Relaxed structures: Pm-3m NbRh3(110) on Pmc21 AlGaN2(100) [wurtzite (11-20)]

4 cells of NbRh3(110) on 3 of AlGaN2(100), with [1-10] along [010]; the film is strained by −0.4% and −1.1% in the plane and +0.8% along its normal. The learned potential PET-MAD placed the film on the substrate, for up to three pairs of terminations. DFT then relaxed up to 6 Å on each side of the interface, with the rest of the substrate held and the rest of the film rigid, and the same atoms of each slab alone.

The interface (36 Al, 36 Ga, 72 N, 20 Nb and 60 Rh atoms), relaxed in r2SCAN+rVV10:
224
Lattice="0 5.4351 0 -15.2632 0 0 0 0 46.08" pbc="T T F"
N -12.029 1.844 7.109
N -6.941 1.844 7.109
N -1.853 1.844 7.109
N -14.574 3.591 7.109
N -9.486 3.591 7.109
N -4.398 3.591 7.109
Al -10.269 1.993 7.321
Al -5.181 1.993 7.321
Al -0.094 1.993 7.321
Al -12.814 3.441 7.324
Al -7.726 3.441 7.324
Al -2.639 3.441 7.324
Ga -12.71 0.9 8.625
Ga -7.622 0.9 8.625
Ga -2.534 0.9 8.625
Ga -15.253 4.534 8.626
Ga -10.166 4.534 8.626
Ga -5.078 4.534 8.626
N -14.666 0.937 8.677
N -9.578 0.937 8.677
N -4.49 0.937 8.677
N -12.123 4.497 8.679
N -7.035 4.497 8.679
N -1.947 4.497 8.679
N -12.069 1.841 10.243
N -6.981 1.841 10.243
N -1.893 1.841 10.243
N -14.613 3.593 10.243
N -9.526 3.593 10.243
N -4.438 3.593 10.243
Al -15.261 1.819 10.267
Al -10.173 1.819 10.267
Al -5.085 1.819 10.267
Al -12.718 3.615 10.268
Al -7.63 3.615 10.268
Al -2.542 3.615 10.268
N -14.675 0.94 11.82
Ga -12.716 0.913 11.817
N -9.587 0.94 11.82
Ga -7.629 0.913 11.817
N -4.5 0.94 11.82
Ga -2.541 0.913 11.817
Ga -15.26 4.521 11.817
N -12.131 4.494 11.821
Ga -10.172 4.521 11.817
N -7.043 4.494 11.821
Ga -5.084 4.521 11.817
N -1.956 4.494 11.821
Al -10.176 1.816 13.386
Al -5.088 1.816 13.386
Al 0 1.816 13.386
N -12.064 1.854 13.386
N -6.976 1.854 13.386
N -1.889 1.854 13.386
N -14.608 3.581 13.386
Al -12.72 3.619 13.386
N -9.52 3.581 13.386
Al -7.632 3.619 13.386
N -4.433 3.581 13.386
Al -2.544 3.619 13.386
N -14.683 0.944 14.956
Ga -12.722 0.915 14.956
N -9.595 0.944 14.956
Ga -7.634 0.915 14.956
N -4.507 0.944 14.956
Ga -2.546 0.915 14.956
N -12.139 4.491 14.956
Ga -10.178 4.52 14.956
N -7.051 4.491 14.956
Ga -5.09 4.52 14.956
N -1.963 4.491 14.956
Ga -0.002 4.52 14.956
Al -10.176 1.816 16.527
Al -5.088 1.816 16.527
Al 0 1.816 16.527
N -12.064 1.854 16.527
N -6.976 1.854 16.527
N -1.889 1.854 16.527
N -14.608 3.581 16.527
Al -12.72 3.619 16.527
N -9.52 3.581 16.527
Al -7.632 3.619 16.527
N -4.433 3.581 16.527
Al -2.544 3.619 16.527
N -14.683 0.944 18.098
Ga -12.722 0.915 18.098
N -9.595 0.944 18.098
Ga -7.634 0.915 18.098
N -4.507 0.944 18.098
Ga -2.546 0.915 18.098
N -12.139 4.491 18.098
Ga -10.178 4.52 18.098
N -7.051 4.491 18.098
Ga -5.09 4.52 18.098
N -1.963 4.491 18.098
Ga -0.002 4.52 18.098
N -12.066 1.846 19.674
Al -10.173 1.821 19.651
N -6.972 1.85 19.672
Al -5.081 1.817 19.684
N -1.901 1.835 19.695
Al -0.011 1.817 19.652
N -14.612 3.58 19.657
Al -12.72 3.613 19.668
N -9.523 3.584 19.654
Al -7.63 3.614 19.651
N -4.428 3.588 19.671
Al -2.543 3.612 19.683
N -14.681 0.936 21.198
Ga -12.731 0.897 21.233
N -9.578 0.94 21.196
Ga -7.617 0.914 21.25
N -12.135 4.483 21.249
Ga -10.177 4.535 21.208
N -7.037 4.499 21.193
Ga -5.085 4.527 21.237
Ga -0.007 4.529 21.209
Ga -2.557 0.892 21.285
N -4.509 0.951 21.279
N -1.954 4.466 21.282
Al -10.163 1.816 22.747
N -9.521 3.583 22.749
Al -7.637 3.629 22.744
N -12.051 1.828 22.805
Al -0.004 1.807 22.755
N -6.974 1.87 22.836
N -14.598 3.571 22.75
Al -12.714 3.584 22.81
N -4.39 3.591 22.799
Al -5.082 1.834 22.878
N -1.876 1.782 22.88
Al -2.504 3.564 22.865
N -14.589 0.884 24.22
N -6.979 4.611 24.178
N -9.624 0.875 24.256
Ga -5.055 4.582 24.341
Ga -12.634 0.916 24.422
N -12.18 4.421 24.44
Ga -15.129 4.497 24.368
Ga -10.151 4.464 24.375
Ga -7.676 0.934 24.468
N -4.429 0.987 24.452
N -1.907 4.377 24.537
Ga -2.468 0.847 24.568
Rh -10.491 2.333 25.623
Rh -14.666 2.405 25.568
Rh -3.365 2.999 25.582
Rh -7.133 3.138 25.609
Rh -5.236 1.277 26.547
Nb -12.544 4.024 26.452
Nb -1.359 4.123 26.702
Rh -1.302 1.336 26.871
Rh -12.677 1.373 26.905
Rh -8.761 1.223 26.99
Nb -8.907 4.062 27.036
Nb -5.097 4.063 27.074
Rh -14.603 2.736 28.163
Rh -10.844 2.689 28.214
Rh -3.159 2.668 28.199
Rh -14.585 5.405 28.186
Rh -10.862 5.383 28.204
Rh -3.172 5.412 28.203
Rh -6.921 2.62 28.27
Rh -6.931 5.361 28.298
Rh -1.255 4.033 29.544
Nb -12.74 1.3 29.62
Nb -8.909 1.271 29.595
Nb -5.042 1.293 29.582
Nb -1.212 1.299 29.569
Rh -12.719 4.027 29.583
Rh -8.898 4.01 29.618
Rh -5.048 4.007 29.67
Rh -10.803 2.647 30.961
Rh -6.98 2.648 30.976
Rh -3.136 2.65 30.959
Rh -14.625 2.658 30.956
Rh -14.62 5.368 30.955
Rh -10.805 5.367 30.965
Rh -6.97 5.372 30.984
Rh -3.144 5.371 30.968
Rh -12.701 1.295 32.336
Rh -8.886 1.295 32.336
Rh -5.07 1.295 32.336
Rh -1.254 1.295 32.336
Nb -12.701 4.013 32.336
Nb -8.886 4.013 32.336
Nb -5.07 4.013 32.336
Nb -1.254 4.013 32.336
Rh -14.61 2.65 33.695
Rh -10.794 2.65 33.695
Rh -6.978 2.65 33.695
Rh -3.162 2.65 33.695
Rh -14.609 5.364 33.684
Rh -10.793 5.364 33.684
Rh -6.977 5.364 33.684
Rh -3.162 5.364 33.684
Nb -12.702 1.296 35.086
Nb -8.886 1.296 35.086
Nb -5.071 1.296 35.086
Nb -1.255 1.296 35.086
Rh -12.701 4.015 35.062
Rh -8.886 4.015 35.062
Rh -5.07 4.015 35.062
Rh -1.254 4.015 35.062
Rh -14.608 2.663 36.421
Rh -10.792 2.663 36.421
Rh -6.976 2.663 36.421
Rh -3.161 2.663 36.421
Rh -14.61 5.398 36.416
Rh -10.794 5.398 36.416
Rh -6.978 5.398 36.416
Rh -3.163 5.398 36.416
Rh -12.701 1.307 37.749
Rh -8.885 1.307 37.749
Rh -5.069 1.307 37.749
Rh -1.254 1.307 37.749
Nb -12.701 4.09 37.77
Nb -8.885 4.09 37.77
Nb -5.07 4.09 37.77
Nb -1.254 4.09 37.77
Rh -14.604 3.002 38.996
Rh -10.788 3.002 38.996
Rh -6.972 3.002 38.996
Rh -3.156 3.002 38.996

The strained slab of Pm-3m NbRh3(110) alone (20 Nb and 60 Rh atoms), relaxed in r2SCAN+rVV10:
80
Lattice="0 5.4351 0 -15.2632 0 0 0 0 26.88" pbc="T T F"
Rh -14.591 2.948 6.761
Rh -10.775 2.947 6.761
Rh -6.963 2.948 6.761
Rh -3.143 2.949 6.761
Rh -12.686 1.279 8.023
Rh -8.87 1.278 8.023
Rh -5.054 1.279 8.023
Rh -1.238 1.278 8.023
Nb -12.686 4.079 7.988
Nb -8.871 4.08 7.988
Nb -5.055 4.078 7.988
Nb -1.238 4.079 7.988
Rh -14.594 2.638 9.346
Rh -10.778 2.638 9.346
Rh -6.962 2.638 9.346
Rh -3.147 2.638 9.345
Rh -14.594 5.372 9.338
Rh -10.778 5.372 9.339
Rh -6.962 5.372 9.338
Rh -3.147 5.372 9.338
Nb -12.686 1.277 10.682
Nb -8.87 1.277 10.682
Nb -5.054 1.277 10.681
Nb -1.239 1.277 10.682
Rh -12.686 4.006 10.696
Rh -8.87 4.006 10.696
Rh -5.054 4.006 10.696
Rh -1.238 4.006 10.696
Rh -14.594 2.628 12.085
Rh -10.778 2.628 12.085
Rh -6.962 2.628 12.085
Rh -3.146 2.628 12.085
Rh -14.594 5.34 12.084
Rh -10.778 5.34 12.084
Rh -6.962 5.34 12.084
Rh -3.147 5.34 12.084
Rh -12.686 1.27 13.443
Rh -8.87 1.27 13.443
Rh -5.054 1.27 13.443
Rh -1.239 1.27 13.443
Nb -12.686 3.987 13.443
Nb -8.87 3.987 13.443
Nb -5.054 3.987 13.443
Nb -1.239 3.987 13.443
Rh -14.594 2.625 14.802
Rh -10.779 2.625 14.802
Rh -6.963 2.625 14.802
Rh -3.147 2.625 14.802
Rh -14.594 5.338 14.792
Rh -10.778 5.338 14.792
Rh -6.962 5.338 14.792
Rh -3.146 5.338 14.792
Nb -12.687 1.27 16.194
Nb -8.871 1.27 16.194
Nb -5.055 1.27 16.194
Nb -1.24 1.27 16.194
Rh -12.686 3.99 16.169
Rh -8.87 3.99 16.169
Rh -5.055 3.99 16.169
Rh -1.239 3.99 16.169
Rh -14.593 2.638 17.529
Rh -10.777 2.638 17.529
Rh -6.961 2.638 17.529
Rh -3.146 2.638 17.529
Rh -14.595 5.373 17.523
Rh -10.779 5.373 17.523
Rh -6.963 5.373 17.523
Rh -3.147 5.373 17.523
Rh -12.686 1.281 18.857
Rh -8.87 1.281 18.857
Rh -5.054 1.281 18.857
Rh -1.238 1.281 18.857
Nb -12.686 4.064 18.878
Nb -8.87 4.064 18.878
Nb -5.054 4.064 18.878
Nb -1.239 4.064 18.878
Rh -14.589 2.977 20.104
Rh -10.773 2.977 20.104
Rh -6.957 2.977 20.104
Rh -3.141 2.977 20.104

The interface (36 Al, 36 Ga, 72 N, 20 Nb and 60 Rh atoms), relaxed in r2SCAN+rVV10:
224
Lattice="0 5.4351 0 -15.2632 0 0 0 0 46.08" pbc="T T F"
N -14.648 0.947 7.128
N -9.56 0.947 7.128
N -4.472 0.947 7.128
N -12.105 4.485 7.128
N -7.017 4.485 7.128
N -1.93 4.485 7.128
Ga -12.839 0.736 7.307
Ga -7.752 0.736 7.307
Ga -2.664 0.736 7.307
Ga -10.296 4.695 7.307
Ga -5.208 4.695 7.307
Ga -0.12 4.695 7.307
Al -15.259 1.836 8.635
Al -10.171 1.836 8.635
Al -5.084 1.836 8.635
Al -12.718 3.597 8.634
Al -7.631 3.597 8.634
Al -2.543 3.597 8.634
N -12.06 1.845 8.66
N -6.972 1.845 8.66
N -1.884 1.845 8.66
N -14.607 3.588 8.661
N -9.519 3.588 8.661
N -4.431 3.588 8.661
N -14.685 0.953 10.237
N -9.597 0.953 10.237
N -4.509 0.953 10.237
N -12.142 4.481 10.236
N -7.054 4.481 10.236
N -1.966 4.481 10.236
Ga -12.723 0.906 10.261
Ga -7.635 0.906 10.261
Ga -2.547 0.906 10.261
Ga -10.18 4.528 10.261
Ga -5.092 4.528 10.261
Ga -0.004 4.528 10.261
N -12.069 1.85 11.81
Al -10.177 1.818 11.812
N -6.981 1.85 11.81
Al -5.09 1.818 11.812
N -1.894 1.85 11.81
Al -0.002 1.818 11.812
N -14.614 3.585 11.811
Al -12.722 3.617 11.812
N -9.526 3.585 11.811
Al -7.634 3.617 11.812
N -4.438 3.585 11.811
Al -2.546 3.617 11.812
N -14.683 0.944 13.38
Ga -12.722 0.915 13.38
N -9.595 0.944 13.38
Ga -7.634 0.915 13.38
N -4.507 0.944 13.38
Ga -2.546 0.915 13.38
N -12.139 4.491 13.38
Ga -10.178 4.52 13.38
N -7.051 4.491 13.38
Ga -5.09 4.52 13.38
N -1.963 4.491 13.38
Ga -0.002 4.52 13.38
Al -10.176 1.816 14.95
Al -5.088 1.816 14.95
Al 0 1.816 14.95
N -12.064 1.854 14.95
N -6.976 1.854 14.95
N -1.889 1.854 14.95
N -14.608 3.581 14.95
Al -12.72 3.619 14.95
N -9.52 3.581 14.95
Al -7.632 3.619 14.95
N -4.433 3.581 14.95
Al -2.544 3.619 14.95
N -14.683 0.944 16.521
Ga -12.722 0.915 16.521
N -9.595 0.944 16.521
Ga -7.634 0.915 16.521
N -4.507 0.944 16.521
Ga -2.546 0.915 16.521
N -12.139 4.491 16.521
Ga -10.178 4.52 16.521
N -7.051 4.491 16.521
Ga -5.09 4.52 16.521
N -1.963 4.491 16.521
Ga -0.002 4.52 16.521
Al -10.176 1.816 18.092
Al -5.088 1.816 18.092
Al 0 1.816 18.092
N -12.064 1.854 18.092
N -6.976 1.854 18.092
N -1.889 1.854 18.092
N -14.608 3.581 18.092
Al -12.72 3.619 18.092
N -9.52 3.581 18.092
Al -7.632 3.619 18.092
N -4.433 3.581 18.092
Al -2.544 3.619 18.092
N -14.679 0.934 19.644
N -9.586 0.936 19.641
Ga -10.172 4.523 19.649
Ga -12.72 0.907 19.661
Ga -7.626 0.908 19.651
N -4.493 0.941 19.656
Ga -2.542 0.906 19.678
N -12.132 4.489 19.661
N -7.035 4.492 19.66
Ga -5.077 4.517 19.681
N -1.966 4.475 19.688
Ga -0.009 4.519 19.652
Al -15.258 1.819 21.2
N -12.06 1.836 21.24
Al -10.168 1.823 21.195
N -6.96 1.843 21.2
Al -5.071 1.815 21.226
N -14.604 3.579 21.199
Al -12.718 3.601 21.224
N -9.501 3.579 21.192
Al -7.609 3.61 21.233
N -1.882 1.817 21.279
N -4.433 3.589 21.271
Al -2.545 3.591 21.279
N -14.649 0.929 22.729
N -9.587 0.936 22.734
Ga -12.706 0.869 22.806
Ga -7.638 0.911 22.764
N -4.45 0.934 22.779
Ga -15.259 4.511 22.771
N -12.109 4.464 22.788
Ga -10.157 4.515 22.754
N -7.039 4.491 22.819
Ga -2.499 0.846 22.87
N -1.93 4.416 22.874
Ga -5.079 4.523 22.889
N -6.913 1.917 24.224
Al -15.139 1.798 24.319
Al -10.193 1.767 24.323
Al -5.053 1.876 24.299
N -9.56 3.523 24.29
N -14.524 3.551 24.262
N -12.103 1.776 24.441
Al -12.645 3.593 24.381
Al -7.678 3.599 24.415
N -4.351 3.603 24.447
Al -2.471 3.531 24.534
N -1.79 1.745 24.55
Rh -3.24 0.3 25.58
Rh -7.029 0.357 25.594
Rh -14.585 5.142 25.556
Rh -10.359 5.063 25.607
Nb -12.467 1.279 26.468
Rh -5.098 3.969 26.565
Nb -1.244 1.367 26.754
Rh -1.203 4.016 26.87
Rh -12.563 4.069 26.876
Nb -8.799 1.329 27.025
Rh -8.652 3.904 26.983
Nb -4.992 1.312 27.071
Rh -14.49 5.419 28.148
Rh -10.757 2.639 28.192
Rh -14.465 2.657 28.169
Rh -3.067 2.658 28.192
Rh -6.816 5.309 28.249
Rh -3.061 5.345 28.193
Rh -10.728 5.381 28.197
Rh -6.825 2.616 28.291
Rh -1.144 1.281 29.538
Rh -12.61 1.276 29.571
Rh -8.789 1.262 29.605
Nb -12.627 3.988 29.61
Nb -8.804 3.956 29.594
Nb -4.936 3.979 29.574
Nb -1.103 3.981 29.557
Rh -4.943 1.259 29.665
Rh -14.509 2.618 30.945
Rh -14.514 5.342 30.945
Rh -3.026 5.335 30.95
Rh -10.699 2.616 30.955
Rh -6.862 2.621 30.978
Rh -3.034 2.621 30.96
Rh -10.694 5.333 30.95
Rh -6.873 5.332 30.964
Nb -12.592 1.263 32.327
Nb -8.776 1.263 32.327
Nb -4.961 1.263 32.327
Nb -1.145 1.263 32.327
Rh -12.592 3.981 32.327
Rh -8.776 3.981 32.327
Rh -4.961 3.981 32.327
Rh -1.145 3.981 32.327
Rh -14.5 2.614 33.675
Rh -10.684 2.614 33.675
Rh -6.868 2.614 33.675
Rh -3.053 2.614 33.675
Rh -14.501 5.336 33.686
Rh -10.685 5.336 33.686
Rh -6.869 5.336 33.686
Rh -3.053 5.336 33.686
Rh -12.592 1.265 35.053
Rh -8.777 1.265 35.053
Rh -4.961 1.265 35.053
Rh -1.145 1.265 35.053
Nb -12.593 3.982 35.078
Nb -8.777 3.982 35.078
Nb -4.961 3.982 35.078
Nb -1.146 3.982 35.078
Rh -14.501 2.649 36.407
Rh -10.685 2.649 36.407
Rh -6.869 2.649 36.407
Rh -3.054 2.649 36.407
Rh -14.499 5.349 36.412
Rh -10.683 5.349 36.412
Rh -6.867 5.349 36.412
Rh -3.052 5.349 36.412
Rh -12.592 3.992 37.741
Rh -8.776 3.992 37.741
Rh -4.96 3.992 37.741
Rh -1.145 3.992 37.741
Nb -12.592 1.34 37.761
Nb -8.776 1.34 37.761
Nb -4.96 1.34 37.761
Nb -1.145 1.34 37.761
Rh -14.495 0.253 38.988
Rh -10.679 0.253 38.988
Rh -6.863 0.253 38.988
Rh -3.047 0.253 38.988

The interface (36 Al, 36 Ga, 72 N, 20 Nb and 60 Rh atoms), relaxed in r2SCAN+rVV10:
224
Lattice="0 5.4351 0 -15.2632 0 0 0 0 44.8" pbc="T T F"
N -12.029 1.844 6.794
N -6.941 1.844 6.794
N -1.853 1.844 6.794
N -14.574 3.591 6.795
N -9.486 3.591 6.795
N -4.398 3.591 6.795
Al -10.269 1.993 7.006
Al -5.181 1.993 7.006
Al -0.094 1.993 7.006
Al -12.814 3.441 7.01
Al -7.726 3.441 7.01
Al -2.639 3.441 7.01
Ga -12.71 0.9 8.311
Ga -7.622 0.9 8.311
Ga -2.534 0.9 8.311
Ga -15.253 4.534 8.312
Ga -10.166 4.534 8.312
Ga -5.078 4.534 8.312
N -14.666 0.937 8.363
N -9.578 0.937 8.363
N -4.49 0.937 8.363
N -12.123 4.497 8.364
N -7.035 4.497 8.364
N -1.947 4.497 8.364
N -12.069 1.841 9.928
N -6.981 1.841 9.928
N -1.893 1.841 9.928
N -14.613 3.593 9.928
N -9.526 3.593 9.928
N -4.438 3.593 9.928
Al -15.261 1.819 9.953
Al -10.173 1.819 9.953
Al -5.085 1.819 9.953
Al -12.718 3.615 9.954
Al -7.63 3.615 9.954
Al -2.542 3.615 9.954
N -14.675 0.94 11.506
Ga -12.716 0.913 11.503
N -9.587 0.94 11.506
Ga -7.629 0.913 11.503
N -4.5 0.94 11.506
Ga -2.541 0.913 11.503
Ga -15.26 4.521 11.502
N -12.131 4.494 11.507
Ga -10.172 4.521 11.502
N -7.043 4.494 11.507
Ga -5.084 4.521 11.502
N -1.956 4.494 11.507
Al -10.176 1.816 13.071
Al -5.088 1.816 13.071
Al 0 1.816 13.071
N -12.064 1.854 13.071
N -6.976 1.854 13.071
N -1.889 1.854 13.071
N -14.608 3.581 13.071
Al -12.72 3.619 13.071
N -9.52 3.581 13.071
Al -7.632 3.619 13.071
N -4.433 3.581 13.071
Al -2.544 3.619 13.071
N -14.683 0.944 14.642
Ga -12.722 0.915 14.642
N -9.595 0.944 14.642
Ga -7.634 0.915 14.642
N -4.507 0.944 14.642
Ga -2.546 0.915 14.642
N -12.139 4.491 14.642
Ga -10.178 4.52 14.642
N -7.051 4.491 14.642
Ga -5.09 4.52 14.642
N -1.963 4.491 14.642
Ga -0.002 4.52 14.642
Al -10.176 1.816 16.213
Al -5.088 1.816 16.213
Al 0 1.816 16.213
N -12.064 1.854 16.213
N -6.976 1.854 16.213
N -1.889 1.854 16.213
N -14.608 3.581 16.213
Al -12.72 3.619 16.213
N -9.52 3.581 16.213
Al -7.632 3.619 16.213
N -4.433 3.581 16.213
Al -2.544 3.619 16.213
N -14.683 0.944 17.784
Ga -12.722 0.915 17.784
N -9.595 0.944 17.784
Ga -7.634 0.915 17.784
N -4.507 0.944 17.784
Ga -2.546 0.915 17.784
N -12.139 4.491 17.784
Ga -10.178 4.52 17.784
N -7.051 4.491 17.784
Ga -5.09 4.52 17.784
N -1.963 4.491 17.784
Ga -0.002 4.52 17.784
Al -10.176 1.818 19.348
Al -5.094 1.806 19.347
N -12.067 1.866 19.339
N -1.889 1.851 19.348
Al -12.726 3.628 19.347
N -9.52 3.583 19.347
N -4.436 3.569 19.339
Al -2.545 3.616 19.347
Al -15.261 1.806 19.379
N -6.982 1.856 19.36
N -14.614 3.578 19.36
Al -7.629 3.628 19.379
Ga -12.718 0.943 20.91
N -9.588 0.919 20.9
Ga -7.641 0.926 20.933
N -4.517 0.902 20.897
Ga -2.556 0.921 20.91
N -12.149 4.531 20.897
Ga -10.188 4.511 20.908
Ga -5.086 4.49 20.912
N -1.956 4.513 20.899
Ga -0.01 4.506 20.934
N -14.672 0.925 20.965
N -7.04 4.508 20.965
N -11.982 1.999 22.389
N -4.352 3.434 22.392
N -9.484 3.567 22.449
Al -5.169 1.722 22.473
Al -10.105 1.796 22.469
N -7.042 1.907 22.509
N -1.853 1.863 22.454
N -14.673 3.523 22.51
Al -2.474 3.633 22.466
Al -12.8 3.71 22.472
Al -15.232 1.718 22.613
Al -7.6 3.712 22.612
N -4.633 0.767 23.957
Ga -12.482 1.15 23.97
Ga -2.768 1.17 23.973
Ga -10.399 4.249 23.971
Ga -4.841 4.279 23.98
N -1.988 4.604 24.044
N -12.262 4.666 23.956
N -9.62 0.828 24.055
N -14.495 0.846 24.164
Ga -7.664 1.123 24.186
Ga -0.031 4.311 24.185
N -6.863 4.579 24.166
Rh -13.667 2.654 25.668
Rh -6.031 2.721 25.662
Rh -2.051 2.568 25.845
Rh -9.682 2.824 25.832
Nb -5.934 0.078 25.917
Nb -13.535 5.305 25.911
Nb -9.714 0.149 26.033
Nb -2.085 5.241 26.027
Rh -11.691 1.329 27.068
Rh -0.194 4.037 27.145
Rh -4.062 4.063 27.055
Rh -0.2 1.327 27.223
Rh -7.829 1.357 27.155
Rh -4.036 1.38 27.2
Rh -11.666 4.007 27.2
Rh -7.833 4.059 27.223
Nb -13.549 2.682 28.572
Nb -9.757 2.702 28.567
Nb -5.915 2.707 28.57
Nb -2.126 2.683 28.566
Rh -13.549 5.404 28.553
Rh -9.757 5.401 28.617
Rh -5.918 5.417 28.555
Rh -2.126 5.421 28.615
Rh -11.66 1.337 29.928
Rh -7.829 1.343 29.925
Rh -4.027 1.33 29.946
Rh -0.2 1.327 29.942
Rh -4.028 4.048 29.926
Rh -0.198 4.042 29.922
Rh -11.659 4.055 29.946
Rh -7.832 4.059 29.943
Rh -13.561 2.693 31.308
Rh -9.745 2.693 31.308
Rh -5.929 2.693 31.308
Rh -2.114 2.693 31.308
Nb -13.561 5.41 31.308
Nb -9.745 5.41 31.308
Nb -5.929 5.41 31.308
Nb -2.114 5.41 31.308
Rh -11.653 1.334 32.684
Rh -7.837 1.334 32.684
Rh -4.022 1.334 32.684
Rh -0.206 1.334 32.684
Rh -11.653 4.052 32.684
Rh -7.837 4.052 32.684
Rh -4.022 4.052 32.684
Rh -0.206 4.052 32.684
Rh -13.561 5.41 34.025
Rh -9.745 5.41 34.025
Rh -5.929 5.41 34.025
Rh -2.113 5.41 34.025
Nb -13.561 2.695 34.061
Nb -9.745 2.695 34.061
Nb -5.93 2.695 34.061
Nb -2.114 2.695 34.061
Rh -11.652 1.331 35.395
Rh -7.837 1.331 35.395
Rh -4.021 1.331 35.395
Rh -0.205 1.331 35.395
Rh -11.653 4.053 35.394
Rh -7.838 4.053 35.394
Rh -4.022 4.053 35.394
Rh -0.206 4.053 35.394
Rh -13.56 2.693 36.723
Rh -9.745 2.693 36.723
Rh -5.929 2.693 36.723
Rh -2.113 2.693 36.723
Nb -13.561 5.411 36.834
Nb -9.745 5.411 36.834
Nb -5.929 5.411 36.834
Nb -2.114 5.411 36.834
Rh -11.652 1.31 38.029
Rh -7.836 1.31 38.029
Rh -4.02 1.31 38.029
Rh -0.205 1.31 38.029
Rh -11.65 4.068 38.028
Rh -7.835 4.068 38.028
Rh -4.019 4.068 38.028
Rh -0.203 4.068 38.028

The strained slab of Pm-3m NbRh3(110) alone (20 Nb and 60 Rh atoms), relaxed in r2SCAN+rVV10:
80
Lattice="0 5.4351 0 -15.2632 0 0 0 0 25.6" pbc="T T F"
Rh -13.541 2.683 6.737
Rh -9.725 2.683 6.737
Rh -5.909 2.683 6.737
Rh -2.093 2.683 6.737
Nb -13.54 5.401 6.843
Nb -9.725 5.401 6.843
Nb -5.909 5.401 6.843
Nb -2.093 5.401 6.843
Rh -11.633 1.319 7.922
Rh -7.817 1.319 7.922
Rh -4.001 1.319 7.922
Rh -0.185 1.319 7.922
Rh -11.633 4.045 7.922
Rh -7.817 4.045 7.922
Rh -4.001 4.045 7.922
Rh -0.185 4.045 7.922
Nb -13.54 2.683 9.38
Nb -9.725 2.683 9.38
Nb -5.909 2.683 9.38
Nb -2.093 2.683 9.38
Rh -13.54 5.4 9.353
Rh -9.725 5.4 9.353
Rh -5.909 5.4 9.353
Rh -2.093 5.4 9.353
Rh -11.633 1.32 10.759
Rh -7.817 1.32 10.759
Rh -4.001 1.32 10.759
Rh -0.185 1.32 10.759
Rh -11.633 4.045 10.758
Rh -7.817 4.045 10.758
Rh -4.001 4.045 10.758
Rh -0.185 4.045 10.758
Rh -13.54 2.683 12.129
Rh -9.725 2.683 12.129
Rh -5.909 2.683 12.129
Rh -2.093 2.683 12.129
Nb -13.54 5.401 12.129
Nb -9.725 5.401 12.129
Nb -5.909 5.401 12.129
Nb -2.093 5.401 12.129
Rh -11.633 1.324 13.504
Rh -7.817 1.324 13.504
Rh -4.001 1.324 13.504
Rh -0.185 1.324 13.504
Rh -11.633 4.042 13.504
Rh -7.817 4.042 13.504
Rh -4.001 4.042 13.504
Rh -0.185 4.042 13.504
Rh -13.54 5.401 14.846
Rh -9.724 5.401 14.846
Rh -5.908 5.401 14.846
Rh -2.092 5.401 14.846
Nb -13.54 2.685 14.881
Nb -9.725 2.685 14.881
Nb -5.909 2.685 14.881
Nb -2.093 2.685 14.881
Rh -11.632 1.322 16.216
Rh -7.816 1.322 16.216
Rh -4 1.322 16.216
Rh -0.184 1.322 16.216
Rh -11.633 4.043 16.215
Rh -7.817 4.043 16.215
Rh -4.001 4.043 16.215
Rh -0.185 4.043 16.215
Rh -13.54 2.684 17.544
Rh -9.724 2.684 17.544
Rh -5.908 2.684 17.544
Rh -2.092 2.684 17.544
Nb -13.54 5.402 17.654
Nb -9.725 5.402 17.654
Nb -5.909 5.402 17.654
Nb -2.093 5.402 17.654
Rh -11.631 1.301 18.849
Rh -7.816 1.301 18.849
Rh -4 1.301 18.849
Rh -0.184 1.301 18.849
Rh -11.63 4.059 18.849
Rh -7.814 4.059 18.849
Rh -3.998 4.059 18.849
Rh -0.182 4.059 18.849
